Relaxed structures from a DFT study of these cases:
- the reaction SiMe3(NMe2) → SiMe3* + NMe2* (with further changes of bonds; SiMe3(NMe2) = (dimethylamino)trimethylsilane) on Cu2O(100) with 5.6 bridging OH per nm² (a model of copper's native oxide)
- the reaction O-H* + SiMe3(NMe2) → O-SiMe3* + HNMe2 (SiMe3(NMe2) = (dimethylamino)trimethylsilane) on Cu2O(100) with 5.6 bridging OH per nm² (a model of copper's native oxide)
- (dimethylamino)trimethylsilane adsorbed on Cu2O(100) with 5.6 bridging OH per nm² (a model of copper's native oxide)

They can include metastable forms and reference structures, such as a clean host or a free molecule. Learned potentials proposed many of the starting structures, and made any amorphous part.

A slab (C5Cu64H31NO40Si), relaxed in r2SCAN+rVV10 with the first 56 atoms held:
142
Lattice="11.9648 0 0 0 11.9648 0 0 0 30" pbc="T T F"
H 2.984 0.804 6.008
H 8.967 0.816 6.012
H 5.975 3.802 6.002
H 11.955 3.81 6.005
H 2.991 6.791 6.003
H 8.97 6.787 6
H -0.001 9.783 6.015
H 5.982 9.79 6.003
O 5.976 2.989 6.521
O 11.957 2.994 6.521
O 2.989 5.976 6.522
O 8.971 5.975 6.521
O 5.98 8.975 6.521
O 11.962 8.967 6.53
O 2.984 11.954 6.526
O 8.966 11.963 6.525
Cu 1.565 0.014 7.71
Cu 4.402 0.014 7.711
Cu 7.549 0.019 7.712
Cu 10.384 0.017 7.71
Cu 1.411 3.013 7.706
Cu 4.558 3.011 7.706
Cu 7.394 3.013 7.707
Cu 10.54 3.014 7.707
Cu 1.57 6.001 7.706
Cu 4.406 5.999 7.708
Cu 7.552 5.999 7.706
Cu 10.388 6.001 7.708
Cu 1.416 8.988 7.714
Cu 4.563 8.997 7.706
Cu 7.397 8.995 7.708
Cu 10.542 8.988 7.713
O 5.975 0.001 8.656
O 2.984 2.988 8.651
O 8.967 2.99 8.653
O 5.98 5.982 8.652
O 11.962 5.983 8.652
O 2.992 8.972 8.655
O 8.968 8.971 8.656
O 11.957 11.963 8.655
Cu 2.983 1.487 9.714
Cu 5.978 1.505 9.71
Cu 8.969 1.488 9.714
Cu 11.958 1.503 9.708
Cu 2.985 4.491 9.708
Cu 5.98 4.481 9.716
Cu 8.97 4.493 9.71
Cu 11.96 4.482 9.714
Cu 2.989 7.469 9.715
Cu 5.978 7.486 9.708
Cu 8.969 7.469 9.718
Cu 11.961 7.485 9.71
Cu 2.986 10.476 9.71
Cu 5.977 10.464 9.718
Cu 8.969 10.476 9.71
Cu 11.958 10.46 9.715
O 6.005 2.991 10.789
O 11.953 2.99 10.788
O 2.975 5.976 10.785
O 8.942 5.978 10.794
O 6.009 8.97 10.787
O 11.959 8.97 10.793
O 2.977 11.961 10.794
O 8.972 11.962 10.792
Cu 1.489 2.94 11.849
Cu 1.46 5.977 11.826
Cu 7.485 0.001 11.87
Cu 4.514 2.949 11.857
Cu 7.488 2.993 11.875
Cu 10.474 2.994 11.879
Cu 4.467 5.976 11.859
Cu 7.457 5.976 11.881
Cu 10.436 5.979 11.863
Cu 1.497 9.003 11.852
Cu 4.521 8.998 11.861
Cu 7.494 8.964 11.87
Cu 10.48 8.961 11.883
Cu 1.491 11.954 11.879
Cu 4.477 11.959 11.86
Cu 10.461 11.956 11.869
O 5.979 0.006 12.924
O 3.004 2.88 12.894
O 8.98 2.995 12.95
O 5.953 5.979 12.94
O 11.941 5.983 12.913
O 3.011 9.044 12.9
O 8.984 8.961 12.949
O 11.954 11.953 12.943
Cu 2.926 4.474 13.789
Cu 2.926 7.43 13.765
Cu 3.022 1.362 13.918
Cu 9.008 1.417 13.885
Cu 0.012 1.568 13.879
Cu 6.019 1.573 13.881
Cu 0.024 4.407 13.862
Cu 6.003 4.399 13.877
Cu 8.989 4.569 13.897
Cu 8.99 7.387 13.897
Cu 0.039 7.553 13.872
Cu 6.029 7.568 13.863
Cu 0.037 10.382 13.892
Cu 6.04 10.401 13.872
Cu 9.01 10.541 13.882
Cu 3.017 10.583 13.899
O 2.745 5.956 14.826
O 0.019 2.992 15.06
O 6.029 2.985 15.077
O 8.969 5.978 15.097
O 0.046 8.962 15.077
O 6.094 8.985 15.062
O 2.998 11.949 15.148
O 9.003 11.96 15.068
H 0.859 2.99 15.538
H 6.874 2.987 15.545
H 6.966 8.987 15.48
H 9.793 5.977 15.6
H 0.879 8.958 15.564
H 3.828 11.938 15.641
H 9.83 11.961 15.567
H 3.294 5.966 15.669
H 3.156 8.644 16.085
H 5.859 5.641 16.427
H 0.958 6.304 16.623
H 4.274 3.893 16.817
H 5.484 7.307 16.872
N 3.938 5.925 17.235
C 5.358 6.267 17.175
C 3.151 8.741 17.178
H 2.691 4.254 17.525
H 4.108 9.19 17.452
H 2.367 9.454 17.454
C 3.751 4.51 17.556
C 1.103 6.521 17.685
Si 2.854 7.089 17.998
H 0.4 7.309 17.969
H 5.867 6.109 18.137
H 0.839 5.629 18.258
H 4.142 4.251 18.551
C 3.182 7.212 19.836
H 4.203 7.543 20.04
H 3.037 6.249 20.333
H 2.504 7.928 20.307

A slab (C5Cu64H31NO40Si), relaxed in r2SCAN+rVV10 with the first 56 atoms held:
142
Lattice="11.9648 0 0 0 11.9648 0 0 0 30" pbc="T T F"
H 2.984 0.804 6.008
H 8.967 0.816 6.012
H 5.975 3.802 6.002
H 11.955 3.81 6.005
H 2.991 6.791 6.003
H 8.97 6.787 6
H -0.001 9.783 6.015
H 5.982 9.79 6.003
O 5.976 2.989 6.521
O 11.957 2.994 6.521
O 2.989 5.976 6.522
O 8.971 5.975 6.521
O 5.98 8.975 6.521
O 11.962 8.967 6.53
O 2.984 11.954 6.526
O 8.966 11.963 6.525
Cu 1.565 0.014 7.71
Cu 4.402 0.014 7.711
Cu 7.549 0.019 7.712
Cu 10.384 0.017 7.71
Cu 1.411 3.013 7.706
Cu 4.558 3.011 7.706
Cu 7.394 3.013 7.707
Cu 10.54 3.014 7.707
Cu 1.57 6.001 7.706
Cu 4.406 5.999 7.708
Cu 7.552 5.999 7.706
Cu 10.388 6.001 7.708
Cu 1.416 8.988 7.714
Cu 4.563 8.997 7.706
Cu 7.397 8.995 7.708
Cu 10.542 8.988 7.713
O 5.975 0.001 8.656
O 2.984 2.988 8.651
O 8.967 2.99 8.653
O 5.98 5.982 8.652
O 11.962 5.983 8.652
O 2.992 8.972 8.655
O 8.968 8.971 8.656
O 11.957 11.963 8.655
Cu 2.983 1.487 9.714
Cu 5.978 1.505 9.71
Cu 8.969 1.488 9.714
Cu 11.958 1.503 9.708
Cu 2.985 4.491 9.708
Cu 5.98 4.481 9.716
Cu 8.97 4.493 9.71
Cu 11.96 4.482 9.714
Cu 2.989 7.469 9.715
Cu 5.978 7.486 9.708
Cu 8.969 7.469 9.718
Cu 11.961 7.485 9.71
Cu 2.986 10.476 9.71
Cu 5.977 10.464 9.718
Cu 8.969 10.476 9.71
Cu 11.958 10.46 9.715
O 5.997 2.99 10.79
O 11.955 2.99 10.791
O 3.003 5.977 10.787
O 8.982 5.977 10.792
O 5.965 8.971 10.791
O 11.947 8.97 10.79
O 3 11.962 10.789
O 8.944 11.962 10.793
Cu 1.496 0.015 11.845
Cu 10.44 8.972 11.843
Cu 10.442 0.023 11.857
Cu 1.494 2.996 11.851
Cu 4.508 2.989 11.863
Cu 7.483 2.981 11.872
Cu 10.473 2.983 11.88
Cu 1.522 5.958 11.872
Cu 4.497 5.979 11.86
Cu 7.496 5.983 11.871
Cu 10.477 5.951 11.863
Cu 1.479 8.956 11.858
Cu 4.478 8.965 11.873
Cu 7.452 8.972 11.87
Cu 4.477 11.953 11.883
Cu 7.463 11.953 11.885
O 11.956 0.06 12.9
O 3 3.003 12.909
O 8.976 2.975 12.946
O 0.017 5.92 12.922
O 5.995 5.986 12.927
O 2.974 8.944 12.928
O 8.954 8.975 12.926
O 5.968 11.947 12.956
Cu 11.906 7.51 13.83
Cu 11.907 10.426 13.803
Cu 2.951 10.538 13.842
Cu 2.977 1.429 13.851
Cu 8.987 1.403 13.895
Cu 0.031 1.609 13.887
Cu 5.996 1.563 13.886
Cu 0.031 4.376 13.907
Cu 6.02 4.413 13.871
Cu 3.054 4.56 13.876
Cu 8.99 4.556 13.88
Cu 3.04 7.368 13.87
Cu 8.995 7.4 13.871
Cu 5.986 7.552 13.886
Cu 5.961 10.374 13.901
Cu 8.989 10.544 13.882
O 11.756 8.976 14.905
O 2.954 0.001 15.022
O 0.032 2.986 15.128
O 5.988 2.996 15.054
O 3.075 5.963 15.081
O 8.988 5.98 15.061
O 5.928 8.955 15.088
O 8.974 11.953 15.086
H 2.106 0.011 15.483
H 3.927 5.963 15.539
H 9.824 5.978 15.546
H 0.875 2.995 15.599
H 6.798 2.987 15.578
H 6.736 8.964 15.615
H 9.798 11.95 15.588
H 0.415 8.977 15.688
H 0.218 11.654 16.26
H 3.058 8.552 16.355
H 1.411 6.842 16.729
H 10.129 9.324 16.886
H 2.809 10.183 16.969
N 1.172 8.868 17.243
C 2.611 9.13 17.172
C 0.43 11.704 17.337
H 1.441 0.129 17.48
H 11.814 7.244 17.464
C 0.921 7.447 17.499
H 11.706 0.473 17.766
C 10.36 9.519 17.938
H 3.128 8.851 18.102
Si 0.18 10.025 18.126
H 9.706 10.323 18.285
H 1.306 7.126 18.478
H 10.111 8.627 18.516
C 0.67 10.099 19.929
H 1.71 10.412 20.047
H 0.558 9.124 20.41
H 0.047 10.809 20.478

A slab (C5Cu64H31NO40Si), relaxed in r2SCAN+rVV10 with the first 56 atoms held:
142
Lattice="11.9648 0 0 0 11.9648 0 0 0 30" pbc="T T F"
H 2.984 0.804 6.008
H 8.967 0.816 6.012
H 5.975 3.802 6.002
H 11.955 3.81 6.005
H 2.991 6.791 6.003
H 8.97 6.787 6
H -0.001 9.783 6.015
H 5.982 9.79 6.003
O 5.976 2.989 6.521
O 11.957 2.994 6.521
O 2.989 5.976 6.522
O 8.971 5.975 6.521
O 5.98 8.975 6.521
O 11.962 8.967 6.53
O 2.984 11.954 6.526
O 8.966 11.963 6.525
Cu 1.565 0.014 7.71
Cu 4.402 0.014 7.711
Cu 7.549 0.019 7.712
Cu 10.384 0.017 7.71
Cu 1.411 3.013 7.706
Cu 4.558 3.011 7.706
Cu 7.394 3.013 7.707
Cu 10.54 3.014 7.707
Cu 1.57 6.001 7.706
Cu 4.406 5.999 7.708
Cu 7.552 5.999 7.706
Cu 10.388 6.001 7.708
Cu 1.416 8.988 7.714
Cu 4.563 8.997 7.706
Cu 7.397 8.995 7.708
Cu 10.542 8.988 7.713
O 5.975 0.001 8.656
O 2.984 2.988 8.651
O 8.967 2.99 8.653
O 5.98 5.982 8.652
O 11.962 5.983 8.652
O 2.992 8.972 8.655
O 8.968 8.971 8.656
O 11.957 11.963 8.655
Cu 2.983 1.487 9.714
Cu 5.978 1.505 9.71
Cu 8.969 1.488 9.714
Cu 11.958 1.503 9.708
Cu 2.985 4.491 9.708
Cu 5.98 4.481 9.716
Cu 8.97 4.493 9.71
Cu 11.96 4.482 9.714
Cu 2.989 7.469 9.715
Cu 5.978 7.486 9.708
Cu 8.969 7.469 9.718
Cu 11.961 7.485 9.71
Cu 2.986 10.476 9.71
Cu 5.977 10.464 9.718
Cu 8.969 10.476 9.71
Cu 11.958 10.46 9.715
O 6.01 2.991 10.789
O 11.948 2.99 10.788
O 2.977 5.976 10.785
O 8.945 5.978 10.794
O 6.002 8.97 10.788
O 11.956 8.97 10.793
O 2.982 11.961 10.794
O 8.972 11.962 10.792
Cu 1.487 2.938 11.846
Cu 1.458 5.976 11.823
Cu 7.486 -0.001 11.872
Cu 4.516 2.947 11.854
Cu 7.491 2.995 11.878
Cu 10.472 2.995 11.884
Cu 4.47 5.978 11.857
Cu 7.462 5.976 11.883
Cu 10.44 5.979 11.86
Cu 1.494 9.006 11.854
Cu 4.513 8.997 11.862
Cu 7.486 8.963 11.872
Cu 10.475 8.959 11.883
Cu 1.494 11.954 11.877
Cu 4.483 11.96 11.86
Cu 10.462 11.956 11.868
O 5.983 0.004 12.928
O 3.004 2.872 12.888
O 5.956 5.981 12.939
O 11.943 5.979 12.914
O 3.006 9.05 12.904
O 8.977 8.955 12.948
O 11.956 11.954 12.94
O 8.979 3 12.957
Cu 2.925 4.467 13.781
Cu 2.909 7.433 13.765
Cu 3.024 1.359 13.92
Cu 9.007 1.417 13.885
Cu 0.017 1.567 13.881
Cu 6.021 1.572 13.881
Cu 0.023 4.402 13.862
Cu 5.996 4.402 13.876
Cu 9.002 4.573 13.905
Cu 8.988 7.384 13.902
Cu 0.036 7.555 13.866
Cu 6.022 7.566 13.867
Cu 0.025 10.382 13.89
Cu 6.028 10.396 13.874
Cu 9.01 10.535 13.881
Cu 3.024 10.584 13.909
O 2.728 5.951 14.812
O 0.032 2.99 15.065
O 6.021 2.987 15.075
O 8.99 5.98 15.109
O 0.031 8.962 15.074
O 6.055 8.982 15.067
O 9.006 11.957 15.065
O 3.011 11.952 15.157
H 0.88 2.989 15.528
H 6.911 8.983 15.516
H 6.861 2.993 15.551
H 9.825 5.986 15.595
H 0.864 8.962 15.563
H 3.848 11.945 15.638
H 9.834 11.958 15.56
H 3.25 5.96 15.671
H 3.097 8.644 16.143
H 5.788 5.687 16.463
H 0.883 6.263 16.546
H 4.248 3.897 16.816
H 5.367 7.339 16.921
C 5.264 6.294 17.213
C 3.023 8.715 17.236
N 3.853 5.915 17.254
H 2.646 4.208 17.503
H 2.208 9.404 17.48
C 3.699 4.491 17.554
C 0.992 6.445 17.62
H 3.95 9.178 17.581
H 0.263 7.207 17.911
Si 2.721 7.039 18.005
H 0.734 5.527 18.153
H 5.768 6.138 18.178
H 4.08 4.231 18.552
C 2.977 7.128 19.856
H 3.984 7.47 20.106
H 2.828 6.154 20.328
H 2.27 7.825 20.314

A slab (C5Cu64H31NO40Si), relaxed in r2SCAN+rVV10 with the first 56 atoms held:
142
Lattice="11.9648 0 0 0 11.9648 0 0 0 30" pbc="T T F"
H 2.984 0.804 6.008
H 8.967 0.816 6.012
H 5.975 3.802 6.002
H 11.955 3.81 6.005
H 2.991 6.791 6.003
H 8.97 6.787 6
H -0.001 9.783 6.015
H 5.982 9.79 6.003
O 5.976 2.989 6.521
O 11.957 2.994 6.521
O 2.989 5.976 6.522
O 8.971 5.975 6.521
O 5.98 8.975 6.521
O 11.962 8.967 6.53
O 2.984 11.954 6.526
O 8.966 11.963 6.525
Cu 1.565 0.014 7.71
Cu 4.402 0.014 7.711
Cu 7.549 0.019 7.712
Cu 10.384 0.017 7.71
Cu 1.411 3.013 7.706
Cu 4.558 3.011 7.706
Cu 7.394 3.013 7.707
Cu 10.54 3.014 7.707
Cu 1.57 6.001 7.706
Cu 4.406 5.999 7.708
Cu 7.552 5.999 7.706
Cu 10.388 6.001 7.708
Cu 1.416 8.988 7.714
Cu 4.563 8.997 7.706
Cu 7.397 8.995 7.708
Cu 10.542 8.988 7.713
O 5.975 0.001 8.656
O 2.984 2.988 8.651
O 8.967 2.99 8.653
O 5.98 5.982 8.652
O 11.962 5.983 8.652
O 2.992 8.972 8.655
O 8.968 8.971 8.656
O 11.957 11.963 8.655
Cu 2.983 1.487 9.714
Cu 5.978 1.505 9.71
Cu 8.969 1.488 9.714
Cu 11.958 1.503 9.708
Cu 2.985 4.491 9.708
Cu 5.98 4.481 9.716
Cu 8.97 4.493 9.71
Cu 11.96 4.482 9.714
Cu 2.989 7.469 9.715
Cu 5.978 7.486 9.708
Cu 8.969 7.469 9.718
Cu 11.961 7.485 9.71
Cu 2.986 10.476 9.71
Cu 5.977 10.464 9.718
Cu 8.969 10.476 9.71
Cu 11.958 10.46 9.715
O 5.989 2.99 10.791
O 11.946 2.99 10.787
O 2.997 5.977 10.785
O 8.989 5.978 10.795
O 5.988 8.97 10.79
O 11.938 8.969 10.791
O 2.994 11.962 10.794
O 8.954 11.962 10.791
Cu 4.505 5.979 11.837
Cu 1.477 2.957 11.854
Cu 4.496 2.953 11.86
Cu 7.475 2.992 11.873
Cu 10.464 2.988 11.875
Cu 1.505 5.975 11.857
Cu 7.501 5.978 11.873
Cu 10.483 5.973 11.869
Cu 1.47 9.003 11.855
Cu 4.493 9.007 11.857
Cu 7.471 8.963 11.876
Cu 10.456 8.964 11.878
Cu 1.498 11.962 11.862
Cu 4.484 11.96 11.875
Cu 7.474 11.959 11.881
Cu 10.448 11.961 11.862
O 2.985 2.913 12.904
O 8.969 2.991 12.944
O 0.02 5.972 12.935
O 5.993 5.98 12.921
O 8.963 8.961 12.95
O 2.981 9.058 12.899
O 11.955 11.962 12.915
O 5.979 11.957 12.95
Cu 3.051 4.521 13.779
Cu 3.037 7.462 13.791
Cu 2.994 1.38 13.911
Cu 8.979 1.414 13.884
Cu 5.999 1.569 13.892
Cu 11.957 1.559 13.878
Cu 0.013 4.386 13.868
Cu 6 4.403 13.865
Cu 9.022 4.561 13.894
Cu 9.022 7.39 13.897
Cu 0 7.565 13.857
Cu 5.988 7.552 13.873
Cu 5.992 10.383 13.896
Cu 11.956 10.402 13.879
Cu 8.979 10.54 13.887
Cu 2.99 10.584 13.914
O 3.068 5.988 14.89
O 2.952 0 15.141
O 5.979 2.995 15.07
O 11.92 2.973 15.064
O 9.024 5.974 15.086
O 5.956 8.958 15.075
O 11.905 8.98 15.054
O 8.95 11.96 15.07
H 3.876 5.999 15.419
H 0.755 2.957 15.607
H 6.799 3 15.58
H 9.849 5.974 15.589
H 0.733 8.97 15.607
H 6.767 8.95 15.598
H 9.762 11.961 15.593
H 3.767 0.001 15.659
H 0.75 6.205 15.945
H 2.583 3.592 16.305
H 5.084 4.996 16.686
H 2.45 8.048 16.668
C 0.649 6.01 17.03
H 0.366 4.964 17.151
H 4.826 6.679 17.189
C 2.606 3.493 17.398
H 11.782 6.627 17.4
C 4.774 5.638 17.52
H 3.368 2.745 17.631
H 1.646 3.105 17.749
N 1.862 6.315 17.75
C 2.194 7.72 17.695
H 1.355 8.333 18.047
Si 3.067 5.139 18.161
H 5.535 5.519 18.295
H 3.054 7.949 18.328
C 3.186 4.966 20.02
H 3.951 4.24 20.307
H 2.233 4.642 20.445
H 3.446 5.92 20.486

A slab (C5Cu64H31NO40Si), relaxed in r2SCAN+rVV10 with the first 56 atoms held:
142
Lattice="11.9648 0 0 0 11.9648 0 0 0 30" pbc="T T F"
H 2.984 0.804 6.008
H 8.967 0.816 6.012
H 5.975 3.802 6.002
H 11.955 3.81 6.005
H 2.991 6.791 6.003
H 8.97 6.787 6
H -0.001 9.783 6.015
H 5.982 9.79 6.003
O 5.976 2.989 6.521
O 11.957 2.994 6.521
O 2.989 5.976 6.522
O 8.971 5.975 6.521
O 5.98 8.975 6.521
O 11.962 8.967 6.53
O 2.984 11.954 6.526
O 8.966 11.963 6.525
Cu 1.565 0.014 7.71
Cu 4.402 0.014 7.711
Cu 7.549 0.019 7.712
Cu 10.384 0.017 7.71
Cu 1.411 3.013 7.706
Cu 4.558 3.011 7.706
Cu 7.394 3.013 7.707
Cu 10.54 3.014 7.707
Cu 1.57 6.001 7.706
Cu 4.406 5.999 7.708
Cu 7.552 5.999 7.706
Cu 10.388 6.001 7.708
Cu 1.416 8.988 7.714
Cu 4.563 8.997 7.706
Cu 7.397 8.995 7.708
Cu 10.542 8.988 7.713
O 5.975 0.001 8.656
O 2.984 2.988 8.651
O 8.967 2.99 8.653
O 5.98 5.982 8.652
O 11.962 5.983 8.652
O 2.992 8.972 8.655
O 8.968 8.971 8.656
O 11.957 11.963 8.655
Cu 2.983 1.487 9.714
Cu 5.978 1.505 9.71
Cu 8.969 1.488 9.714
Cu 11.958 1.503 9.708
Cu 2.985 4.491 9.708
Cu 5.98 4.481 9.716
Cu 8.97 4.493 9.71
Cu 11.96 4.482 9.714
Cu 2.989 7.469 9.715
Cu 5.978 7.486 9.708
Cu 8.969 7.469 9.718
Cu 11.961 7.485 9.71
Cu 2.986 10.476 9.71
Cu 5.977 10.464 9.718
Cu 8.969 10.476 9.71
Cu 11.958 10.46 9.715
O 5.987 2.989 10.789
O 11.952 2.99 10.788
O 2.972 5.977 10.789
O 8.99 5.978 10.793
O 0.014 8.97 10.794
O 5.987 8.971 10.79
O 2.981 11.963 10.788
O 8.948 11.962 10.793
Cu 4.473 5.975 11.847
Cu 1.482 11.962 11.85
Cu 1.478 3.013 11.862
Cu 4.498 3.007 11.864
Cu 7.483 2.978 11.856
Cu 10.464 2.978 11.865
Cu 1.496 5.976 11.883
Cu 7.493 5.976 11.859
Cu 10.479 5.979 11.874
Cu 1.506 8.953 11.872
Cu 4.504 8.953 11.874
Cu 7.482 8.967 11.86
Cu 10.491 8.968 11.874
Cu 7.461 11.946 11.878
Cu 4.47 11.952 11.866
Cu 10.447 11.952 11.859
O 8.972 2.972 12.936
O 2.988 3.052 12.907
O 5.979 5.971 12.9
O 3.008 8.93 12.938
O 8.983 8.966 12.925
O 5.96 11.931 12.942
O 11.952 11.949 12.916
O 0.005 5.977 12.956
Cu 2.948 1.461 13.814
Cu 6.06 4.402 13.848
Cu 8.981 1.388 13.872
Cu 6.056 1.555 13.859
Cu 11.902 1.555 13.867
Cu 11.908 4.401 13.894
Cu 3.036 4.587 13.904
Cu 8.998 4.559 13.865
Cu 3.045 7.375 13.909
Cu 8.998 7.394 13.872
Cu 6.018 7.528 13.867
Cu 0.038 7.556 13.893
Cu 5.999 10.345 13.872
Cu 0.038 10.382 13.875
Cu 2.992 10.518 13.858
Cu 8.984 10.534 13.881
O 2.851 0.021 14.934
O 6.149 2.985 15.035
O 11.772 2.97 15.051
O 3.046 5.976 15.122
O 8.978 5.977 15.058
O 6.037 8.928 15.072
O 0.05 8.976 15.08
O 8.963 11.944 15.079
H 7.029 2.998 15.435
H 6.886 8.922 15.533
H 0.894 8.979 15.55
H 3.884 5.973 15.602
H 9.798 5.974 15.568
H 9.796 11.948 15.567
H 3.505 0.093 15.681
H 0.541 2.94 15.677
H 6.03 11.219 16.334
H 2.389 2.455 16.362
H 6.202 0.934 16.843
H 4.013 10.005 16.791
H 1.416 1.172 17.093
C 5.784 11.935 17.127
H 5.136 3.128 17.15
N 4.333 0.065 17.272
C 2.1 1.995 17.316
C 3.756 10.719 17.581
H 2.667 10.788 17.631
H 1.575 2.74 17.92
H 6.276 11.593 18.05
Si 3.662 1.427 18.173
C 4.878 2.835 18.171
H 4.122 10.316 18.535
H 5.801 2.596 18.704
H 4.424 3.697 18.667
C 3.267 0.906 19.927
H 2.497 0.132 19.967
H 4.153 0.519 20.437
H 2.902 1.76 20.503

A slab (C5Cu64H31NO40Si), relaxed in r2SCAN+rVV10 with the first 56 atoms held:
142
Lattice="11.9648 0 0 0 11.9648 0 0 0 30" pbc="T T F"
H 2.984 0.804 6.008
H 8.967 0.816 6.012
H 5.975 3.802 6.002
H 11.955 3.81 6.005
H 2.991 6.791 6.003
H 8.97 6.787 6
H -0.001 9.783 6.015
H 5.982 9.79 6.003
O 5.976 2.989 6.521
O 11.957 2.994 6.521
O 2.989 5.976 6.522
O 8.971 5.975 6.521
O 5.98 8.975 6.521
O 11.962 8.967 6.53
O 2.984 11.954 6.526
O 8.966 11.963 6.525
Cu 1.565 0.014 7.71
Cu 4.402 0.014 7.711
Cu 7.549 0.019 7.712
Cu 10.384 0.017 7.71
Cu 1.411 3.013 7.706
Cu 4.558 3.011 7.706
Cu 7.394 3.013 7.707
Cu 10.54 3.014 7.707
Cu 1.57 6.001 7.706
Cu 4.406 5.999 7.708
Cu 7.552 5.999 7.706
Cu 10.388 6.001 7.708
Cu 1.416 8.988 7.714
Cu 4.563 8.997 7.706
Cu 7.397 8.995 7.708
Cu 10.542 8.988 7.713
O 5.975 0.001 8.656
O 2.984 2.988 8.651
O 8.967 2.99 8.653
O 5.98 5.982 8.652
O 11.962 5.983 8.652
O 2.992 8.972 8.655
O 8.968 8.971 8.656
O 11.957 11.963 8.655
Cu 2.983 1.487 9.714
Cu 5.978 1.505 9.71
Cu 8.969 1.488 9.714
Cu 11.958 1.503 9.708
Cu 2.985 4.491 9.708
Cu 5.98 4.481 9.716
Cu 8.97 4.493 9.71
Cu 11.96 4.482 9.714
Cu 2.989 7.469 9.715
Cu 5.978 7.486 9.708
Cu 8.969 7.469 9.718
Cu 11.961 7.485 9.71
Cu 2.986 10.476 9.71
Cu 5.977 10.464 9.718
Cu 8.969 10.476 9.71
Cu 11.958 10.46 9.715
O 5.999 2.991 10.792
O 11.943 2.99 10.788
O 2.994 5.977 10.789
O 8.983 5.977 10.795
O 5.965 8.97 10.793
O 11.955 8.971 10.789
O 2.992 11.961 10.789
O 8.961 11.962 10.79
Cu 1.48 2.988 11.847
Cu 1.504 0.018 11.865
Cu 10.449 0.023 11.868
Cu 4.501 2.99 11.855
Cu 7.486 2.988 11.875
Cu 10.469 2.984 11.885
Cu 1.511 5.961 11.873
Cu 4.487 5.977 11.863
Cu 7.495 5.98 11.874
Cu 10.476 5.961 11.872
Cu 1.484 8.965 11.861
Cu 4.477 8.958 11.874
Cu 7.459 8.96 11.864
Cu 10.457 8.972 11.853
Cu 4.488 11.952 11.856
Cu 7.472 11.951 11.865
O 11.96 0.066 12.912
O 2.988 2.988 12.897
O 0.013 5.935 12.937
O 5.989 5.982 12.927
O 2.974 8.947 12.935
O 8.964 8.961 12.921
O 5.978 11.946 12.934
O 8.977 2.98 12.956
Cu 3.06 1.42 13.845
Cu 11.944 10.439 13.817
Cu 3.05 10.539 13.85
Cu 8.908 1.405 13.898
Cu 0.035 1.6 13.911
Cu 5.998 1.568 13.863
Cu 0.042 4.382 13.912
Cu 6.003 4.408 13.87
Cu 3.014 4.544 13.867
Cu 9.004 4.56 13.89
Cu 3 7.359 13.865
Cu 9.01 7.393 13.876
Cu 0.016 7.52 13.861
Cu 5.975 7.549 13.884
Cu 5.973 10.365 13.876
Cu 8.901 10.531 13.872
O 11.858 8.993 14.93
O 3.136 0.003 15.031
O 0.035 2.988 15.129
O 5.974 2.987 15.053
O 3.016 5.945 15.071
O 9.012 5.982 15.074
O 5.933 8.957 15.083
O 8.762 11.942 15.058
H 4.012 0.012 15.441
H 3.857 5.94 15.546
H 0.869 2.987 15.617
H 6.79 2.983 15.569
H 9.852 5.981 15.551
H 6.752 8.961 15.594
H 0.543 9.066 15.682
H 9.496 11.912 15.685
H 3.075 8.256 16.34
H 11.331 11.406 16.377
H 1.098 7.006 16.795
H 3.209 9.946 16.817
H 2.109 0.144 17.141
C 2.814 8.978 17.121
H 10.388 10.09 17.086
N 1.36 9.041 17.267
C 11.051 10.924 17.322
C 0.813 7.717 17.577
H 11.686 7.761 17.614
H 10.508 11.647 17.938
H 3.318 8.663 18.048
Si 0.665 10.388 18.172
C 1.851 11.821 18.164
H 1.178 7.33 18.539
H 1.378 0.714 18.649
H 2.776 11.605 18.703
C 0.294 9.859 19.929
H 11.504 9.071 19.974
H 1.191 9.489 20.43
H 11.884 10.706 20.51
